Relaxed structures from a DFT study of an O vacancy holding one H in amorphous In-Ga-Zn oxide (In:Ga:Zn = 2:1:2)

They can include metastable forms and reference structures, such as a clean host or a free molecule. Learned potentials proposed many of the starting structures, and made any amorphous part.

A periodic cell (Ga14In28O91Zn28), relaxed in r2SCAN:
161
Lattice="12.712 0 0 0 12.712 0 0 0 12.712" pbc="T T T"
In 6.502 3.435 0.039
In 8.911 5.68 0.4
O 7.985 7.552 0.357
In 0.463 11.961 0.356
O 7.881 1.967 0.578
O 0.352 5.596 0.686
O 10.174 0.456 0.794
O 9.951 3.59 0.763
Zn 11.818 3.88 0.811
Zn 3.529 6.491 0.899
In 1.29 8.83 0.972
O 9.821 9.93 1.048
O 7.366 11.728 1.005
O 5.19 2.077 1.119
Zn 6.176 8.277 1.201
O 5.355 6.514 1.426
Zn 3.749 11.147 1.479
O 2.695 4.659 1.61
O 10.449 6.639 1.592
Ga 10.723 8.473 1.628
Zn 6.483 0.594 1.726
O 0.063 0.695 1.755
O 7.373 4.579 1.765
O 1.837 10.839 1.825
O 4.576 9.481 2.048
Zn 3.812 3.159 2.054
Zn 8.33 10.443 2.189
O 2.137 7.328 2.288
In 8.711 3.003 2.418
O 12.362 9.021 2.498
O 12.569 3.544 2.626
In 10.995 0.129 2.667
O 2.675 1.729 2.681
O 4.94 12.151 2.715
Ga 0.908 2.013 2.76
In 1.09 5.432 2.783
Ga 6.098 5.615 2.825
O 6.979 9.266 2.866
O 7.246 1.647 3.322
O 9.491 11.569 3.318
O 5.092 4.035 3.38
In 3.566 8.361 3.485
Ga 5.676 10.558 3.5
Zn 10.456 6.355 3.604
O 9.828 8.45 3.574
Zn 1.28 10.699 3.644
O 9.967 1.629 3.734
O 9.68 4.484 3.701
Zn 3.654 0.473 3.786
O 12.39 6.391 3.938
O 4.657 6.712 4.091
Ga 0.125 8.132 4.071
Zn 7.986 8.189 4.138
O 12.241 11.606 4.114
O 7.258 6.329 4.16
Ga 5.944 2.607 4.26
O 2.076 4.531 4.406
O 0.231 1.718 4.483
O 1.759 8.929 4.515
In 8.374 0.219 4.6
In 11.12 3.187 4.585
In 10.558 10.186 4.623
Zn 3.833 5.022 4.681
O 4.442 9.883 4.745
O 6.891 11.423 4.672
O 2.269 12.083 4.848
O 4.781 1.437 5.027
Ga 0.569 0.076 5.206
In 8.379 5.004 5.419
O 6.847 3.528 5.539
O 11.904 8.862 5.505
Zn 1.378 3.428 5.665
O 10.185 6.265 5.92
In 5.735 7.102 5.869
O 7.285 8.597 6.042
O 9.463 11.372 5.954
O 9.54 3.425 6.269
O 12.218 3.674 6.272
In 3.521 10.959 6.283
Zn 2.01 8.229 6.419
Zn 5.758 0.654 6.53
O 7.698 0.714 6.543
O 4.555 5.216 6.462
In 7.372 10.696 6.592
Ga 11.413 7.557 6.782
O 3.965 7.885 6.828
O 12.524 12.691 6.844
O 1.71 2.142 6.983
O 0.652 7.05 7.019
O 7.283 5.939 7.104
Zn 10.497 12.383 7.142
O 5.383 11.486 7.176
In 5.826 3.851 7.33
O 1.969 10.015 7.284
O 9.96 8.657 7.425
Zn 8.66 2.157 7.481
In 10.67 4.708 7.483
Zn 8.355 7.561 7.479
O 4.874 1.963 7.814
In 12.458 2.101 7.827
Ga 3.071 1.531 8.019
O 2.869 12.394 8.048
O 10.412 1.372 8.101
In 3.888 6.325 8.211
O 11.312 6.534 8.398
In 0.726 11.556 8.389
O 8.202 10.589 8.514
O 7.306 3.038 8.637
In 0.565 5.77 8.748
O 11.033 11.366 8.739
Ga 9.93 9.878 8.797
O 2.477 4.987 8.892
O 12.202 3.894 8.976
Zn 4.603 11.71 9.013
Zn 2.319 9.225 9.07
O 9.496 4.725 9.209
O 5.33 5.022 9.207
O 0.191 0.747 9.504
Zn 6.148 1.769 9.527
In 7.505 5.092 9.584
O 8.122 7.244 9.592
O 0.529 9.854 9.561
O 2.837 2.16 9.716
O 3.363 7.728 9.691
Zn 10.135 6.925 9.885
Zn 7.68 11.859 9.886
O 3.67 10.362 10.03
O 5.94 12.659 9.993
In 10.836 0.382 10.059
O 10.456 8.96 10.344
In 3.774 3.956 10.357
Zn 10.833 4.018 10.481
O 0.412 6.669 10.64
O 8.948 0.27 10.943
In 1.173 1.92 10.974
O 10.738 2.227 11.135
O 5.342 2.645 11.11
Zn 2.216 6.95 11.056
Ga 12.125 9.714 11.085
Zn 4.221 8.786 11.173
In 7.801 8.461 11.264
O 7.938 10.502 11.307
Zn 2.714 11.22 11.392
O 10.532 5.803 11.53
O 7.596 4.781 11.642
O 11.507 11.473 11.671
O 3.099 5.385 11.763
O 1.957 0.221 11.937
O 0.291 3.474 12
O 5.857 9.024 12.039
O 1.121 10.236 12.08
In 4.097 1.2 12.209
O 2.801 2.807 12.227
Ga 12.077 6.578 12.173
Zn 6.203 10.975 12.329
Ga 9.526 1.852 12.45
O 2.906 8.074 12.505
In 9.391 11.504 12.472
O 4.408 11.85 12.47
O 12.048 8.387 12.616
Ga 1.811 4.367 12.687

A periodic cell (Ga14HIn28O90Zn28, charge +1), relaxed in r2SCAN:
161
Lattice="12.712 0 0 0 12.712 0 0 0 12.712" pbc="T T T"
O 2.388 2.535 0.041
In 8.932 5.607 0.328
O 7.899 7.425 0.292
In 0.49 11.883 0.303
O 7.845 1.932 0.565
O 9.942 3.553 0.731
O 0.351 5.552 0.685
O 10.25 0.498 0.786
Zn 11.81 3.836 0.766
Zn 3.604 6.319 0.77
O 9.607 9.72 0.85
O 7.367 11.704 0.802
In 1.292 8.793 0.924
O 5.136 2.076 1.001
Zn 6.185 8.212 1.15
O 5.372 6.474 1.356
O 10.421 6.599 1.549
Zn 3.6 11.25 1.489
Zn 6.441 0.629 1.632
O 2.728 4.744 1.605
Ga 10.675 8.438 1.599
O 0.146 0.621 1.729
O 7.361 4.541 1.689
O 1.753 10.789 1.798
O 4.509 9.528 1.902
Zn 3.747 3.105 1.987
Zn 8.311 10.433 2.128
In 8.678 2.958 2.377
O 1.811 7.443 2.481
O 12.213 9.119 2.528
O 12.593 3.453 2.551
O 4.93 12.169 2.624
In 11.075 0.149 2.671
Ga 0.963 1.937 2.744
O 6.948 9.233 2.715
In 1.059 5.328 2.784
Ga 6.097 5.554 2.751
O 2.727 1.766 2.893
O 9.538 11.531 3.167
O 7.211 1.62 3.278
O 5.083 4.008 3.338
Ga 5.66 10.544 3.325
In 3.504 8.362 3.384
Zn 10.453 6.274 3.537
O 9.811 8.446 3.505
O 9.663 4.387 3.614
O 9.944 1.569 3.721
Zn 1.322 10.745 3.668
Ga 0.27 8.035 3.838
Zn 3.65 0.385 3.906
O 12.372 6.336 3.911
O 4.611 6.742 4.005
Zn 7.98 8.178 4.023
O 7.234 6.301 4.066
O 12.229 11.609 4.137
Ga 5.91 2.575 4.237
O 2.059 4.514 4.428
In 10.674 10.145 4.449
O 6.923 11.396 4.448
In 8.393 0.188 4.5
O 0.201 1.667 4.469
In 11.117 3.134 4.535
Zn 3.819 5.045 4.596
O 1.709 9.004 4.577
O 4.52 9.784 4.569
O 2.247 12.065 4.816
O 4.801 1.406 5.054
Ga 0.606 0.047 5.251
In 8.343 4.946 5.329
O 6.82 3.478 5.534
Zn 1.447 3.308 5.638
O 10.105 6.169 5.638
O 11.922 8.694 5.565
In 5.815 7.104 5.742
O 7.356 8.631 5.88
O 9.507 11.276 5.85
O 9.556 3.42 6.216
O 12.256 3.661 6.182
O 4.522 5.377 6.378
In 3.865 10.133 6.45
In 7.323 10.743 6.381
O 7.65 0.555 6.496
Zn 0.971 8.729 6.476
Zn 5.676 0.664 6.59
Ga 10.62 7.713 6.618
O 12.544 12.618 6.898
O 7.289 5.921 7.005
O 4.567 8.213 7.015
O 1.718 2.112 7.061
Zn 10.543 12.261 7.096
O 5.412 11.416 7.176
Zn 8.602 2.122 7.326
In 5.812 4.011 7.287
In 10.746 4.764 7.322
O 2.014 10.172 7.306
H 9.168 9.608 7.367
Zn 8.207 7.622 7.52
O 1.643 7.393 7.669
In 12.417 2.13 7.761
O 10.376 1.364 7.94
O 4.829 2.089 7.852
In 3.662 6.569 7.963
O 11.503 6.677 7.988
O 8.494 9.866 8.043
Ga 3.05 1.651 8.219
In 0.968 11.723 8.477
O 2.903 12.561 8.485
O 7.349 3.068 8.556
O 2.539 4.943 8.704
In 0.638 5.822 8.704
O 12.2 3.982 8.862
O 10.699 11.477 8.887
Zn 2.191 9.003 9.026
Zn 4.583 11.665 9.017
O 9.611 4.963 9.085
O 5.424 5.135 9.103
O 0.089 0.846 9.484
Zn 6.107 1.909 9.477
In 7.571 5.104 9.517
O 0.521 9.96 9.486
Ga 9.721 10.094 9.476
O 8.136 7.28 9.554
Zn 10.241 6.867 9.674
O 3.438 7.62 9.789
In 10.7 0.573 9.926
O 5.859 0.062 9.957
O 2.829 2.288 9.962
O 3.694 10.238 9.96
In 3.868 4.145 10.127
O 10.673 8.767 10.269
Zn 10.928 4.105 10.424
Zn 7.436 12.079 10.507
O 0.41 6.684 10.616
O 8.415 10.409 10.807
In 1.037 1.93 11.027
O 10.608 2.322 11.039
O 8.957 0.315 11.114
O 5.255 2.751 11.068
Zn 2.229 6.864 11.071
Zn 4.259 8.726 11.146
Ga 12.249 9.636 11.06
Zn 2.706 11.197 11.221
In 7.815 8.415 11.271
O 10.543 5.817 11.475
O 7.672 4.673 11.554
O 1.835 0.129 11.728
O 3.061 5.201 11.719
O 11.545 11.316 11.736
O 0.171 3.613 11.802
O 5.932 9.139 11.974
O 1.214 10.126 12.01
In 3.931 1.31 12.078
Ga 12.08 6.544 12.162
Ga 9.504 1.859 12.437
O 4.241 11.933 12.443
In 9.543 11.49 12.522
O 2.946 7.922 12.572
O 12.085 8.342 12.648
Zn 5.874 10.934 12.634
In 6.485 3.426 12.697
Ga 1.751 4.293 12.694

A periodic cell (Ga14HIn28O90Zn28, charge +1), relaxed in HSE06:
161
Lattice="12.712 0 0 0 12.712 0 0 0 12.712" pbc="T T T"
O 2.408 2.535 0.014
In 8.934 5.616 0.316
O 7.887 7.419 0.259
In 0.499 11.872 0.309
O 7.855 1.93 0.565
O 9.942 3.548 0.735
O 0.35 5.546 0.664
O 10.25 0.482 0.791
Zn 11.814 3.833 0.753
Zn 3.6 6.323 0.776
O 7.364 11.71 0.805
In 1.29 8.781 0.917
O 9.621 9.737 0.872
O 5.151 2.096 1.024
Zn 6.189 8.209 1.158
O 5.358 6.485 1.4
Zn 3.597 11.238 1.502
O 2.72 4.74 1.592
O 10.379 6.61 1.565
Ga 10.666 8.44 1.618
Zn 6.444 0.627 1.652
O 7.361 4.534 1.678
O 0.133 0.582 1.752
O 1.747 10.775 1.79
O 4.503 9.522 1.921
Zn 3.746 3.118 2.017
Zn 8.309 10.45 2.129
In 8.678 2.961 2.368
O 12.617 3.452 2.521
O 1.83 7.44 2.466
O 12.221 9.097 2.504
O 4.925 12.162 2.632
In 11.054 0.139 2.675
Ga 0.942 1.925 2.735
Ga 6.112 5.537 2.75
O 6.944 9.248 2.719
In 1.065 5.322 2.771
O 2.707 1.766 2.876
O 9.521 11.543 3.195
O 7.219 1.636 3.285
Ga 5.649 10.542 3.341
O 5.088 4.018 3.355
In 3.497 8.363 3.394
Zn 10.462 6.242 3.534
O 9.806 8.477 3.515
O 9.653 4.36 3.624
O 9.934 1.558 3.721
Zn 1.302 10.746 3.659
Ga 0.257 8.034 3.827
Zn 3.636 0.399 3.908
O 12.381 6.334 3.881
Zn 7.971 8.181 4.023
O 7.232 6.294 4.063
O 4.593 6.768 4.053
O 12.197 11.599 4.14
Ga 5.919 2.584 4.248
O 2.063 4.517 4.416
In 8.377 0.188 4.501
O 0.168 1.671 4.458
In 10.651 10.149 4.476
O 6.913 11.397 4.465
In 11.073 3.108 4.565
Zn 3.814 5.064 4.619
O 1.692 8.996 4.557
O 4.481 9.808 4.571
O 2.203 12.093 4.777
O 4.814 1.403 5.043
Ga 0.572 0.049 5.235
In 8.339 4.952 5.333
O 6.813 3.497 5.542
Zn 1.406 3.308 5.606
O 10.109 6.151 5.627
O 11.917 8.69 5.556
In 5.819 7.088 5.755
O 7.334 8.631 5.877
O 9.5 11.272 5.869
O 9.545 3.434 6.226
O 12.23 3.643 6.179
O 4.519 5.372 6.409
In 7.334 10.726 6.376
O 7.661 0.575 6.478
Zn 0.984 8.739 6.457
In 3.911 10.098 6.477
Zn 5.686 0.655 6.579
Ga 10.618 7.702 6.609
O 12.55 12.61 6.896
O 7.281 5.924 6.99
O 4.588 8.195 7.03
O 1.71 2.131 7.052
Zn 10.547 12.256 7.115
O 5.434 11.399 7.174
Zn 8.603 2.128 7.334
In 5.821 4.017 7.3
In 10.742 4.767 7.321
O 2.048 10.175 7.29
H 9.159 9.598 7.384
Zn 8.208 7.615 7.52
O 1.64 7.393 7.653
O 4.833 2.095 7.838
In 12.426 2.141 7.77
O 10.393 1.376 7.939
In 3.642 6.577 7.959
O 11.51 6.661 7.972
O 8.491 9.874 8.051
Ga 3.051 1.669 8.194
In 0.999 11.74 8.45
O 2.913 12.582 8.474
O 7.349 3.071 8.566
O 2.54 4.976 8.732
In 0.637 5.83 8.694
O 12.196 3.994 8.845
O 10.668 11.497 8.912
Zn 2.194 9.021 9.016
Zn 4.594 11.681 9.017
O 9.604 4.973 9.078
O 5.443 5.102 9.128
O 0.094 0.859 9.481
Zn 6.087 1.912 9.478
In 7.578 5.09 9.536
O 0.547 10.012 9.487
Ga 9.727 10.085 9.48
O 8.123 7.269 9.567
Zn 10.241 6.875 9.666
O 3.436 7.639 9.771
O 5.912 0.048 9.919
In 10.709 0.597 9.918
O 2.822 2.317 9.922
O 3.698 10.261 9.965
In 3.871 4.14 10.13
O 10.716 8.775 10.237
Zn 10.924 4.107 10.412
Zn 7.484 12.07 10.482
O 0.43 6.671 10.6
O 8.426 10.381 10.816
In 1.073 1.925 11.012
O 10.58 2.33 11.032
O 8.993 0.291 11.121
O 5.245 2.729 11.088
Zn 2.255 6.842 11.053
Zn 4.238 8.739 11.146
Ga 12.27 9.648 11.055
Zn 2.699 11.21 11.226
In 7.767 8.409 11.252
O 10.553 5.818 11.476
O 7.671 4.668 11.564
O 1.823 0.133 11.742
O 3.072 5.187 11.718
O 0.188 3.583 11.801
O 11.564 11.3 11.765
O 5.919 9.143 11.975
O 1.224 10.121 12.014
In 3.948 1.314 12.136
Ga 12.1 6.547 12.136
Ga 9.515 1.847 12.447
In 9.568 11.476 12.517
O 4.242 11.95 12.456
O 2.938 7.914 12.56
O 12.101 8.333 12.632
In 6.502 3.407 12.693
Ga 1.754 4.286 12.686
Zn 5.869 10.932 12.655

A periodic cell (Ga14HIn28O90Zn28, charge +1), relaxed in r2SCAN:
161
Lattice="12.712 0 0 0 12.712 0 0 0 12.712" pbc="T T T"
In 6.485 3.388 0.02
O 2.387 2.538 0.051
In 0.482 11.906 0.282
In 8.947 5.581 0.362
O 7.863 7.375 0.443
O 7.866 1.918 0.607
O 0.374 5.567 0.688
O 10.253 0.47 0.782
O 9.96 3.535 0.75
Zn 11.824 3.847 0.77
Zn 3.559 6.353 0.789
O 9.565 9.675 0.755
O 7.364 11.743 0.773
In 1.284 8.814 0.9
O 5.128 2.051 1.021
Zn 6.038 8.251 1.152
O 5.331 6.471 1.375
O 10.449 6.587 1.55
Zn 3.619 11.232 1.518
O 2.736 4.744 1.612
Ga 10.689 8.438 1.558
O 0.138 0.629 1.727
Zn 6.446 0.629 1.656
O 7.351 4.513 1.709
O 1.746 10.81 1.768
O 4.454 9.495 1.932
Zn 3.747 3.105 1.999
Zn 8.317 10.493 2.053
In 8.689 2.946 2.397
O 1.818 7.451 2.465
O 12.228 9.125 2.483
O 12.609 3.47 2.554
O 6.919 9.334 2.63
In 11.066 0.142 2.672
Ga 0.958 1.941 2.745
Ga 6.085 5.529 2.734
O 4.942 12.16 2.665
In 1.079 5.334 2.796
O 2.722 1.781 2.917
O 9.519 11.519 3.16
O 7.208 1.63 3.316
O 5.074 4.01 3.356
In 3.485 8.364 3.425
O 9.835 8.454 3.436
Ga 5.687 10.579 3.418
Zn 10.49 6.256 3.532
O 9.668 4.384 3.63
Zn 7.978 8.073 3.63
Zn 1.313 10.764 3.637
O 9.942 1.559 3.737
Ga 0.262 8.052 3.814
Zn 3.657 0.409 3.93
O 12.395 6.349 3.919
O 7.246 6.296 4.023
O 4.625 6.764 4.046
O 12.209 11.604 4.129
Ga 5.925 2.605 4.275
In 8.386 0.188 4.524
O 0.183 1.672 4.467
O 2.076 4.545 4.458
In 10.643 10.143 4.462
In 11.111 3.127 4.559
Zn 3.838 5.064 4.636
O 1.679 9.024 4.567
O 4.537 9.764 4.609
O 6.895 11.429 4.589
O 2.229 12.084 4.782
O 4.808 1.436 5.084
Ga 0.592 0.047 5.237
In 8.372 4.995 5.36
O 7.437 8.75 5.536
Zn 1.451 3.318 5.642
O 6.824 3.557 5.555
O 10.142 6.176 5.625
O 11.885 8.714 5.587
In 5.89 7.111 5.736
O 9.526 11.329 5.846
H 8.267 8.419 5.943
O 9.556 3.442 6.243
O 12.262 3.661 6.194
O 4.581 5.394 6.403
O 7.674 0.581 6.548
Zn 0.965 8.76 6.468
In 3.956 10.127 6.512
In 7.456 10.827 6.538
Zn 5.687 0.657 6.598
Ga 10.582 7.712 6.65
O 12.566 12.609 6.898
O 7.369 6.122 7.01
O 1.731 2.124 7.066
O 4.707 8.224 7.051
Zn 10.576 12.282 7.099
O 5.444 11.451 7.226
In 5.822 4.003 7.332
In 10.769 4.772 7.342
O 2.07 10.169 7.298
Zn 8.643 2.131 7.377
O 1.676 7.411 7.643
In 12.436 2.135 7.783
O 4.849 2.104 7.879
Zn 8.238 7.693 7.916
O 10.415 1.378 7.969
In 3.705 6.6 7.959
O 11.511 6.689 8.002
Ga 3.065 1.677 8.228
O 8.108 9.689 8.165
In 1.031 11.734 8.454
O 2.94 12.586 8.486
O 7.368 3.074 8.589
O 2.58 4.973 8.696
In 0.669 5.841 8.689
O 10.516 11.452 8.849
O 12.237 3.996 8.872
Zn 2.187 9.012 9.028
Zn 4.606 11.683 9.049
O 9.632 4.95 9.106
O 5.473 5.138 9.136
Ga 9.537 10.009 9.294
O 0.501 9.975 9.432
O 0.104 0.819 9.482
Zn 6.123 1.911 9.511
In 7.605 5.068 9.612
Zn 10.285 6.85 9.741
O 8.176 7.204 9.829
O 3.454 7.64 9.78
In 10.72 0.505 9.948
O 5.849 0.082 10.028
O 2.82 2.317 9.965
O 3.692 10.252 9.967
In 3.881 4.164 10.14
O 10.61 8.806 10.215
Zn 10.966 4.075 10.441
Zn 7.442 12.057 10.49
O 0.42 6.702 10.602
O 8.436 10.432 10.841
In 1.027 1.938 11.024
Ga 12.189 9.675 10.987
O 8.934 0.362 11.103
O 10.677 2.281 11.062
O 5.249 2.762 11.091
Zn 2.24 6.886 11.064
Zn 4.315 8.735 11.115
Zn 2.701 11.183 11.248
O 10.572 5.791 11.5
In 7.955 8.48 11.489
O 7.729 4.588 11.612
O 1.848 0.142 11.722
O 3.059 5.221 11.721
O 11.544 11.386 11.662
O 0.183 3.632 11.801
O 5.957 9.152 12.002
O 1.161 10.141 11.977
In 3.921 1.304 12.084
Ga 12.106 6.548 12.161
Ga 9.514 1.85 12.436
In 9.552 11.497 12.465
O 4.225 11.926 12.467
O 2.947 7.953 12.554
O 12.052 8.355 12.615
Zn 5.88 10.97 12.601
Ga 1.763 4.299 12.699

A periodic cell (Ga14HIn28O90Zn28, charge +1), relaxed in HSE06:
161
Lattice="12.712 0 0 0 12.712 0 0 0 12.712" pbc="T T T"
O 2.393 2.54 0.026
In 6.501 3.377 0.013
In 8.944 5.601 0.348
In 0.488 11.893 0.288
O 7.863 7.394 0.395
O 7.872 1.921 0.603
O 0.375 5.564 0.667
O 10.247 0.452 0.785
O 9.956 3.534 0.75
Zn 11.824 3.843 0.755
Zn 3.562 6.355 0.797
O 9.616 9.724 0.819
O 7.36 11.75 0.783
In 1.282 8.801 0.896
O 5.142 2.081 1.048
Zn 6.041 8.262 1.162
O 5.324 6.49 1.419
Zn 3.62 11.217 1.528
O 2.732 4.742 1.601
O 10.405 6.598 1.568
Ga 10.691 8.44 1.577
O 0.122 0.585 1.749
Zn 6.451 0.632 1.675
O 7.355 4.513 1.697
O 1.744 10.794 1.759
O 4.453 9.486 1.943
Zn 3.748 3.124 2.043
Zn 8.317 10.511 2.06
In 8.691 2.954 2.386
O 12.642 3.466 2.512
O 1.838 7.446 2.454
O 12.244 9.101 2.471
O 6.919 9.347 2.643
In 11.041 0.129 2.672
Ga 0.94 1.926 2.728
Ga 6.104 5.52 2.733
O 4.94 12.153 2.672
In 1.085 5.324 2.783
O 2.705 1.772 2.891
O 9.5 11.536 3.2
O 7.221 1.647 3.324
O 5.086 4.024 3.377
In 3.483 8.366 3.43
Ga 5.684 10.581 3.433
Zn 10.499 6.227 3.535
O 9.835 8.476 3.46
O 9.659 4.358 3.645
Zn 7.975 8.087 3.649
Zn 1.291 10.761 3.627
O 9.934 1.549 3.737
Ga 0.26 8.044 3.807
Zn 3.645 0.419 3.929
O 12.406 6.343 3.894
O 7.245 6.295 4.023
O 4.608 6.79 4.095
O 12.18 11.597 4.13
Ga 5.937 2.614 4.286
O 2.081 4.538 4.442
In 8.374 0.186 4.53
O 0.161 1.68 4.456
In 10.626 10.146 4.487
In 11.058 3.097 4.6
O 1.67 9.016 4.551
O 4.5 9.793 4.603
O 6.892 11.426 4.609
Zn 3.833 5.082 4.658
O 2.19 12.106 4.747
O 4.822 1.433 5.071
Ga 0.561 0.05 5.218
In 8.367 5.001 5.369
Zn 1.406 3.304 5.599
O 6.818 3.571 5.568
O 10.146 6.155 5.623
O 7.423 8.745 5.554
O 11.88 8.71 5.583
In 5.889 7.09 5.751
H 8.264 8.431 5.938
O 9.524 11.32 5.87
O 12.235 3.642 6.191
O 9.542 3.451 6.258
O 4.574 5.387 6.435
O 7.682 0.585 6.537
Zn 0.975 8.768 6.452
In 3.986 10.1 6.522
In 7.465 10.825 6.545
Zn 5.691 0.645 6.587
Ga 10.58 7.701 6.642
O 12.573 12.604 6.893
O 7.361 6.114 6.996
O 1.721 2.141 7.058
O 4.714 8.209 7.055
Zn 10.586 12.275 7.118
O 5.448 11.436 7.218
In 5.826 4.002 7.345
In 10.764 4.773 7.344
O 2.097 10.174 7.283
Zn 8.643 2.129 7.39
O 1.67 7.41 7.629
In 12.446 2.147 7.793
O 4.849 2.107 7.867
Zn 8.249 7.697 7.899
O 10.433 1.386 7.968
In 3.68 6.612 7.951
O 11.519 6.671 7.987
Ga 3.062 1.694 8.206
O 8.101 9.712 8.183
In 1.056 11.751 8.426
O 2.943 12.607 8.482
O 7.366 3.067 8.599
O 2.581 5.01 8.73
In 0.667 5.848 8.681
O 12.235 4.007 8.855
O 10.484 11.474 8.874
Zn 2.19 9.033 9.017
Zn 4.612 11.694 9.044
O 9.63 4.954 9.104
O 5.493 5.098 9.159
Ga 9.553 9.995 9.294
O 0.527 10.026 9.433
O 0.108 0.833 9.48
Zn 6.101 1.903 9.515
In 7.614 5.047 9.618
Zn 10.293 6.854 9.736
O 8.166 7.191 9.807
O 3.449 7.659 9.761
In 10.73 0.527 9.943
O 2.809 2.35 9.925
O 5.915 0.05 9.976
O 3.687 10.276 9.974
In 3.886 4.157 10.143
O 10.664 8.809 10.172
Zn 10.971 4.076 10.435
Zn 7.505 12.029 10.436
O 0.438 6.692 10.587
O 8.453 10.386 10.856
In 1.062 1.937 11.01
Zn 2.267 6.855 11.043
Ga 12.211 9.687 10.981
O 8.968 0.329 11.109
O 10.643 2.288 11.055
O 5.237 2.731 11.113
Zn 4.271 8.754 11.124
Zn 2.69 11.205 11.25
In 7.854 8.455 11.422
O 10.581 5.795 11.502
O 7.711 4.607 11.62
O 1.833 0.15 11.742
O 3.073 5.203 11.723
O 11.563 11.376 11.679
O 0.194 3.607 11.794
O 5.926 9.165 11.999
O 1.169 10.134 11.982
Ga 12.124 6.552 12.138
In 3.932 1.314 12.157
Ga 9.521 1.833 12.446
O 2.934 7.94 12.544
In 9.577 11.475 12.455
O 4.227 11.95 12.479
O 12.065 8.346 12.608
Zn 5.881 10.983 12.611
Ga 1.763 4.295 12.693

A periodic cell (Ga14HIn28O90Zn28, charge +1), relaxed in r2SCAN:
161
Lattice="12.712 0 0 0 12.712 0 0 0 12.712" pbc="T T T"
Ga 1.727 4.357 0.039
O 2.268 2.581 0.137
O 7.808 7.553 0.2
In 8.829 5.734 0.26
In 0.422 11.896 0.265
O 7.859 1.969 0.507
O 10.236 0.483 0.67
O 9.93 3.588 0.703
O 0.326 5.633 0.733
Zn 11.772 3.946 0.812
Zn 3.628 6.361 0.803
O 7.371 11.778 0.768
In 1.275 8.836 0.88
O 5.124 2.153 1.041
O 9.744 9.938 0.967
Zn 6.152 8.405 1.219
Zn 3.72 11.201 1.43
O 5.348 6.629 1.479
O 10.333 6.685 1.534
Zn 6.419 0.63 1.627
Ga 10.666 8.519 1.569
O 0.102 0.656 1.708
O 7.341 4.613 1.666
O 2.716 4.812 1.659
O 1.796 10.829 1.704
Zn 3.762 3.193 2.049
O 4.492 9.529 2.068
Zn 8.275 10.502 2.094
In 8.661 3.007 2.337
O 12.281 9.125 2.399
O 1.784 7.44 2.534
In 10.997 0.146 2.578
O 12.604 3.532 2.572
Ga 0.952 1.967 2.693
O 4.944 12.17 2.672
Ga 6.101 5.619 2.79
O 6.997 9.295 2.845
In 1.048 5.379 2.861
O 2.715 1.877 2.961
O 7.197 1.661 3.238
O 9.459 11.614 3.214
O 5.088 4.066 3.389
Zn 10.242 6.284 3.403
In 3.551 8.339 3.476
O 9.847 8.565 3.487
Ga 5.671 10.564 3.453
O 9.657 4.365 3.637
Zn 1.42 10.844 3.57
O 9.939 1.6 3.671
Ga 0.378 8.164 3.737
Zn 3.669 0.439 3.892
O 12.232 11.626 4.049
O 7.274 6.318 4.107
O 12.318 6.494 4.111
O 4.637 6.743 4.149
Ga 5.909 2.595 4.237
Zn 8.06 8.242 4.187
O 0.215 1.711 4.449
In 10.683 10.214 4.441
In 8.362 0.264 4.496
In 11.112 3.103 4.548
O 2.006 4.636 4.542
O 1.79 9.11 4.524
O 6.879 11.479 4.591
Zn 3.806 5.058 4.69
O 4.62 9.697 4.725
O 2.231 12.151 4.739
O 4.812 1.431 5.086
Ga 0.58 0.057 5.18
In 8.349 4.923 5.406
O 9.852 6.431 5.384
O 6.861 3.411 5.544
O 12.076 8.787 5.508
Zn 1.451 3.238 5.593
In 5.978 6.981 5.815
Ga 11.474 7.062 5.809
O 9.595 11.279 5.875
O 7.421 8.644 6.062
O 12.262 3.605 6.196
O 9.579 3.425 6.27
O 4.556 5.335 6.449
Zn 1.18 8.805 6.433
In 7.543 10.79 6.441
O 7.721 0.583 6.519
Zn 5.72 0.629 6.578
In 4.173 10.026 6.653
O 12.622 12.597 6.87
O 1.796 2.133 7.087
O 7.27 5.685 7.112
Zn 10.621 12.24 7.127
In 5.856 3.92 7.329
O 5.028 8.154 7.337
O 2.243 10.176 7.308
O 5.539 11.459 7.304
Zn 8.66 2.078 7.423
In 10.78 4.575 7.492
O 11.79 6.411 7.471
O 1.828 7.415 7.619
In 12.498 2.069 7.781
O 10.456 1.34 7.968
O 4.913 2.018 7.96
In 3.833 6.526 8.095
Zn 7.034 8.38 8.189
Ga 3.103 1.683 8.282
O 8.09 10.243 8.388
In 1.097 11.723 8.425
In 0.747 5.804 8.619
O 2.98 12.6 8.57
O 7.401 3 8.653
O 2.61 4.94 8.752
O 10.712 11.361 8.845
O 12.3 3.927 8.92
Zn 2.255 9.003 9.047
O 5.42 5.123 9.145
Zn 4.65 11.705 9.113
O 9.728 5.027 9.191
In 7.611 5.144 9.407
O 0.586 9.973 9.394
Ga 9.691 9.953 9.36
O 0.145 0.802 9.483
O 8.158 7.283 9.522
Zn 6.227 1.752 9.612
H 6.136 8.753 9.685
Zn 10.099 6.888 9.844
Zn 7.7 11.719 9.82
O 3.478 7.649 9.857
In 10.777 0.427 9.967
O 2.797 2.318 10.027
O 10.836 8.68 9.978
O 3.661 10.293 9.997
In 3.905 4.123 10.191
O 6.036 12.564 10.176
Zn 11.06 4.093 10.536
O 0.441 6.621 10.552
O 8.89 0.228 10.858
Ga 12.252 9.684 10.937
O 8.566 10.213 10.898
In 0.96 1.988 11.041
O 10.675 2.26 11.021
O 5.254 2.683 11.089
Zn 2.247 6.857 11.078
In 7.394 8.454 11.146
Zn 4.268 8.827 11.198
Zn 2.672 11.3 11.222
O 7.622 4.744 11.497
O 10.551 5.822 11.548
O 11.517 11.364 11.608
O 1.772 0.203 11.764
O 0.134 3.704 11.822
O 3.083 5.203 11.774
O 1.178 10.164 11.947
Ga 12.117 6.586 12.108
In 3.831 1.396 12.171
O 5.791 9.424 12.191
Zn 6.004 11.38 12.165
Ga 9.524 1.901 12.397
In 9.414 11.513 12.393
O 4.203 12.059 12.44
O 12.061 8.38 12.546
O 2.907 7.93 12.598
In 6.494 3.448 12.663
